Relaxed structures: amorphous Ni60Co21B19

A learned potential made each cell by melting and quenching, and DFT then relaxed it at 0 K.

A cell of the glass, with its volume free (19 B, 21 Co and 60 Ni atoms), relaxed in r2SCAN:
100
Lattice="9.9243 0 0 0 9.9243 0 0 0 9.9243" pbc="T T T"
Co 5.815 6.939 0.049
B 0.263 5.598 0.128
Ni 8.245 6.69 0.369
Ni 8.868 4.243 0.485
Co 0.128 9.843 0.543
Co 3.599 0.576 0.626
Ni 3 3.099 0.637
Ni 0.662 7.416 0.589
Ni 7.271 2.53 0.66
Ni 9.765 2.135 1.222
Ni 2.008 5.454 1.216
Ni 4.454 5.428 1.251
Ni 4.639 8.552 1.322
Co 7.072 8.62 1.419
Ni 2.083 8.966 1.575
Ni 5.214 3.24 1.714
Co 6.937 5.081 1.734
Ni 5.788 0.754 1.758
Ni 1.862 1.407 2.068
B 3.811 1.842 2.207
Ni 8.267 0.659 2.252
Co 9.687 5.879 2.289
B 7.867 6.985 2.319
Ni 0.875 3.791 2.449
Ni 9.435 8.392 2.431
Co 3.312 7.134 2.543
B 1.267 7.258 2.543
B 6.76 2.323 2.576
B 0.348 0.26 2.686
Co 8.414 3.504 2.731
Ni 5.835 6.943 2.79
Ni 3.111 3.598 3.011
B 5.563 8.951 3.064
Ni 3.787 9.86 3.132
Ni 0.086 1.907 3.741
Ni 5.022 1.966 3.762
Ni 4.512 5.278 3.808
Ni 1.908 5.712 3.779
Ni 7.868 5.771 3.847
Co 7.401 8.461 3.859
Ni 1.666 8.877 3.915
Ni 6.376 3.925 3.96
Ni 7.448 1.48 4.255
Ni 2.611 1.615 4.342
B 9.833 5.03 4.253
Co 9.901 7.158 4.431
Ni 4.253 7.748 4.636
Ni 9.344 9.746 4.636
Ni 1.274 3.656 4.938
Co 5.57 9.808 4.946
Ni 8.584 3.535 5.012
B 2.293 7.448 5.224
Co 3.779 3.429 5.37
B 4.268 1.383 5.539
Ni 6.199 6.394 5.459
B 7.509 9.834 5.523
B 5.392 4.612 5.768
Ni 3.112 9.598 5.803
Co 6.085 2.558 5.896
Co 3.515 5.679 5.857
Ni 0.948 1.321 5.971
Ni 8.693 5.706 5.971
Co 1.185 5.916 6.075
Ni 8.24 8.032 6.055
Co 8.465 1.607 6.39
Ni 0.902 8.495 6.371
Co 5.434 8.363 6.845
Ni 9.731 3.659 7.018
Ni 7.066 4.421 6.971
Ni 3.05 1.827 7.138
B 9.698 6.976 7.064
Ni 5.292 0.857 7.214
Ni 2.229 4.062 7.193
Co 3.117 7.522 7.201
B 1.866 0.176 7.386
Ni 7.409 9.638 7.543
Ni 5.079 6.027 7.631
B 1.099 2.36 7.725
Co 4.774 3.605 7.656
Ni 9.845 0.325 7.883
Ni 7.218 6.921 7.909
Ni 6.992 2.174 8.175
Co 9.061 5.482 8.339
Ni 3.628 9.65 8.314
Ni 1.337 6.379 8.461
B 8.106 3.74 8.576
B 4.578 7.846 8.634
Ni 9.226 8.124 8.565
Ni 9.294 2.257 8.926
Ni 1.588 8.784 8.882
Ni 3.347 5.078 8.991
Ni 1.737 1.355 9.304
Ni 1.11 3.901 9.315
B 7.427 8.348 9.347
Ni 5.74 9.404 9.302
Ni 5.021 1.951 9.443
Co 6.443 4.698 9.353
Ni 7.922 0.387 9.748
B 4.659 3.864 9.786
Ni 3.174 7.302 9.89

A cell of the glass, with its volume free (19 B, 21 Co and 60 Ni atoms), relaxed in r2SCAN:
100
Lattice="9.9327 0 0 0 9.9327 0 0 0 9.9327" pbc="T T T"
B 6.145 5.532 0.043
Co 6.746 3.572 0.132
Co 5.12 1.797 0.224
Ni 2.464 7.516 0.153
B 7.837 8.177 0.255
Ni 2.828 2.683 0.433
Ni 8.048 6.131 0.593
B 7.266 1.45 0.812
Ni 4.552 6.516 0.826
Ni 0.68 3.681 0.866
Ni 9.801 8.004 0.927
Co 2.452 5.303 1.036
B 0 0.207 1.298
B 3.086 0.812 1.288
Ni 4.168 9.044 1.271
Ni 1.776 9.302 1.541
Ni 4.297 4.098 1.651
Ni 6.415 7.724 1.733
Co 8.487 4.063 1.811
Co 8.008 9.599 1.786
Ni 6.289 5.209 2.04
Ni 8.965 1.811 2.1
Co 5.887 0.313 2.254
Ni 1.488 1.656 2.326
B 2.313 3.529 2.254
Ni 0.244 5.809 2.321
Co 4.165 1.949 2.442
Ni 6.54 2.611 2.417
B 8.011 5.843 2.624
Ni 2.902 7.246 2.55
B 4.831 6.389 2.871
Ni 8.609 7.617 2.911
Ni 0.024 9.697 3.288
Co 0.47 3.609 3.376
B 1.735 8.623 3.421
Ni 3.066 0.107 3.542
Ni 2.496 5.108 3.521
B 6.965 8.77 3.503
Ni 4.906 8.389 3.616
Ni 5.005 4.03 3.796
Ni 6.615 6.74 4.04
Ni 7.776 0.707 4.079
Ni 2.767 2.755 4.131
Ni 8.078 3.187 4.253
Ni 0.671 7.239 4.286
Co 5.198 0.896 4.412
Ni 8.644 5.538 4.449
B 6.228 2.667 4.536
B 0.697 5.269 4.458
Ni 4.454 6.097 4.826
Ni 2.969 7.865 4.949
Ni 0.665 1.813 4.976
B 3.505 4.345 5.149
Co 8.507 8.412 5.084
Ni 1.315 9.497 5.265
B 9.329 0.292 5.466
Co 6.344 9.063 5.5
B 4.243 9.29 5.501
B 8.754 2.051 5.684
Ni 6.419 4.514 5.654
Ni 3.128 0.995 5.84
Ni 4.636 2.729 5.785
Co 9.831 3.975 5.887
Ni 2.086 5.728 5.879
Ni 6.825 1.494 6.15
B 1.386 7.691 6.179
Ni 2.176 3.333 6.374
Ni 9.677 6.406 6.445
B 8.105 5.073 6.502
Ni 7.275 6.898 6.537
Co 4.948 7.584 6.709
Ni 4.26 4.774 6.944
Ni 9.831 8.808 7.009
Co 2.859 8.843 7.22
Ni 7.982 3.2 7.284
Ni 4.983 0.354 7.369
Ni 9.113 1.106 7.366
B 0.871 4.94 7.407
Ni 1.512 0.958 7.501
Ni 7.312 9.13 7.633
Co 5.634 2.902 7.847
Ni 6.54 5.105 8.022
Ni 1.53 6.863 7.986
Co 3.438 2.425 8.069
Ni 0.549 3.061 8.158
Ni 8.974 4.981 8.401
Co 3.818 6.446 8.422
Ni 8.886 7.436 8.641
Ni 7.04 1.383 8.656
Co 2.307 4.554 8.722
Co 4.459 8.511 8.941
Ni 6.422 7.254 9.007
Ni 1.077 9.042 9.021
Ni 3.114 0.412 9.269
Ni 4.554 4.351 9.334
Ni 8.812 9.89 9.491
Ni 8.781 2.563 9.697
Ni 0.917 1.332 9.879
Co 0.541 5.915 9.865
Co 6.308 9.547 9.918

A cell of the glass, with its volume free (19 B, 21 Co and 60 Ni atoms), relaxed in r2SCAN:
100
Lattice="9.9244 0 0 0 9.9244 0 0 0 9.9244" pbc="T T T"
B 2.324 2.394 0.081
Ni 4.052 3.442 0.144
Ni 6.369 4.27 0.679
Co 3.745 7.203 0.734
B 3.135 5.21 0.812
Co 6.163 6.978 0.776
Ni 9.491 8.875 0.814
Ni 8.801 6.605 0.923
Ni 1.077 5.146 1.035
Ni 6.824 9.846 1.003
Ni 8.667 1.605 1.07
Co 0.786 2.652 1.321
Ni 8.782 4.198 1.251
B 6.992 2.58 1.473
Ni 4.406 9.268 1.535
B 0.649 7.126 1.797
Co 1.993 8.716 1.809
Ni 2.738 1.291 1.928
Ni 5.124 1.607 1.913
Ni 4.676 5.222 2.107
Co 2.747 3.73 2.228
Ni 0.497 0.589 2.272
Ni 7.643 8.023 2.436
B 8.511 9.811 2.358
Co 7.242 5.507 2.523
Ni 2.421 6.351 2.526
B 0.765 4.033 2.719
Co 7.329 1.335 3.012
Co 9.692 5.74 3.122
Co 5.598 7.098 3.126
Co 9 2.921 3.205
Ni 5.955 3.406 3.18
B 3.993 0.31 3.275
Co 9.872 8.301 3.29
Ni 5.886 9.412 3.435
Ni 3.623 8.249 3.629
B 3.982 4.228 3.797
Ni 3.715 2.233 3.941
Ni 1.236 2.354 3.944
Ni 2.072 0.066 4.043
B 5.53 1.445 3.981
Ni 9.359 0.541 4.265
Ni 1.762 4.688 4.29
Ni 3.732 6.081 4.542
Ni 7.908 6.642 4.516
B 7.212 2.61 4.583
Co 5.839 5.253 4.624
Ni 1.504 7.169 4.649
Ni 8.096 4.368 4.72
Ni 7.866 8.796 4.835
Ni 4.498 0.082 5.322
Ni 6.876 0.821 5.326
B 9.61 7.743 5.358
Co 5.681 7.623 5.488
B 0.811 1.202 5.568
Co 8.95 2.311 5.727
Ni 5.444 2.63 5.714
Ni 9.847 5.689 5.693
Ni 3.477 3.771 5.79
Ni 2.685 1.435 6.022
Ni 1.055 9.133 6.043
Ni 3.239 7.979 6.073
Ni 1.133 3.361 6.308
B 7.143 3.482 6.258
Ni 2.347 5.644 6.502
Ni 8.85 0.072 6.621
Co 7.096 5.637 6.558
Ni 4.671 5.666 6.748
Co 8.366 7.51 7.006
Ni 6.585 9.282 7.137
Ni 8.801 4.077 7.241
B 4.577 8.977 7.153
Ni 7.199 1.835 7.431
B 0.761 4.907 7.428
Ni 0.835 7.05 7.427
Ni 0.761 1.277 7.542
Ni 4.872 1.062 7.567
B 3.96 4.182 7.861
Co 5.893 7.174 7.947
Ni 2.752 9.636 7.925
Ni 5.953 3.832 7.956
Ni 2.921 2.549 8.07
Co 3.356 7.306 8.314
Ni 0.257 9.046 8.398
Ni 2.346 4.986 8.846
B 6.708 0.275 8.881
Ni 8.653 0.771 8.933
Ni 0.633 3.147 8.929
Co 9.694 5.401 9.019
Co 7.398 5.714 8.967
B 9.325 7.371 8.975
Ni 7.612 8.32 9.229
Ni 5.074 8.996 9.161
Ni 8.092 3.203 9.251
Ni 4.743 5.544 9.257
Ni 6.082 1.946 9.661
Ni 3.811 1.044 9.76
Co 1.393 7.309 9.8
Ni 1.394 0.562 9.902
B 3.004 9.043 9.879

A cell of the glass, with its volume free (19 B, 21 Co and 60 Ni atoms), relaxed in r2SCAN:
100
Lattice="9.9326 0 0 0 9.9326 0 0 0 9.9326" pbc="T T T"
Ni 9.11 1.642 0.085
B 8.441 5.551 0.088
Ni 2.358 0.114 0.16
Ni 6.494 1.851 0.173
B 5.114 5.151 0.208
Ni 9.686 4.004 0.295
Ni 6.227 9.1 0.35
Ni 6.862 4.269 0.633
Ni 9.531 7.178 0.61
Ni 4.521 3.324 0.931
B 2.767 1.951 0.983
Ni 2.155 3.948 1.051
Ni 4.459 0.811 1.252
Ni 2.023 7.987 1.292
Ni 3.522 5.904 1.409
Co 0.168 9.687 1.364
Ni 7.723 0.449 1.617
Ni 4.329 8.395 1.607
Ni 6.064 6.207 1.709
Ni 0.864 2.096 1.823
Ni 8.193 2.846 1.84
Ni 7.665 8.019 1.972
Ni 8.502 5.437 2.077
B 5.883 9.659 2.309
Ni 1.185 6.091 2.376
Co 5.988 2.059 2.623
B 9.333 7.138 2.634
Ni 2.318 0.202 2.656
B 7.032 4.181 2.767
Ni 3.295 2.452 2.871
B 4.573 6.489 2.925
B 8.91 9.269 3.034
Ni 5.011 4.403 3.147
Ni 9.015 1.368 3.294
Ni 1.43 4.041 3.349
Ni 0.765 8.332 3.346
B 3.084 5.483 3.365
Ni 5.75 7.933 3.502
Ni 3.082 7.734 3.594
Ni 4.584 0.201 3.811
Ni 8.97 3.708 3.828
Ni 7.15 9.863 3.885
Ni 6.955 5.716 4.103
Co 1.124 1.906 4.218
B 4.788 2.563 4.281
Co 9.58 5.881 4.349
Co 8.321 7.813 4.379
Ni 6.746 3.162 4.643
Ni 3.315 4.01 4.87
Ni 1.922 5.955 4.926
Co 4.514 6.307 4.924
Ni 9.751 9.88 4.904
B 4.372 8.397 5.02
Ni 2.228 9.509 5.071
Ni 3.209 1.646 5.187
B 5.305 4.429 5.235
Co 8.897 2.131 5.644
Co 0.856 3.851 5.727
Co 0.495 7.713 5.652
Ni 6.42 8.17 5.72
Ni 6.831 0.792 5.986
Ni 8.517 4.582 6.076
Ni 4.919 2.722 6.341
Co 2.861 7.663 6.336
Ni 6.361 5.63 6.442
B 0.162 5.841 6.359
Ni 4.569 9.809 6.367
Co 1.097 1.509 6.553
B 0.874 9.369 6.668
Ni 8.322 6.9 6.796
Co 8.681 9.208 6.815
Ni 4.161 5.064 6.906
B 3.481 1.497 7.134
Co 7.139 2.941 7.072
Co 4.862 7.417 7.318
Ni 2.575 3.286 7.376
Ni 1.883 5.694 7.366
Ni 2.529 9.803 7.646
Co 9.598 3.024 7.835
Ni 6.602 8.958 7.927
Co 5.7 1.19 8.043
Co 0.394 7.754 8.011
Co 8.029 1.1 8.072
Ni 9.681 5.483 8.317
B 5.55 5.688 8.347
Ni 7.5 4.873 8.351
Ni 0.391 0.241 8.523
Co 5.46 3.621 8.605
Ni 2.727 7.649 8.839
B 1.383 4.228 8.876
Ni 4.404 9.368 8.957
Ni 3.748 1.899 9.073
Ni 3.429 4.89 9.098
B 7.838 3.033 9.18
Ni 1.418 2.275 9.342
Ni 7.285 7.011 9.369
Co 8.492 9.085 9.479
Ni 4.91 7.075 9.636
B 0.932 8.587 9.714
Co 1.482 6.011 9.868
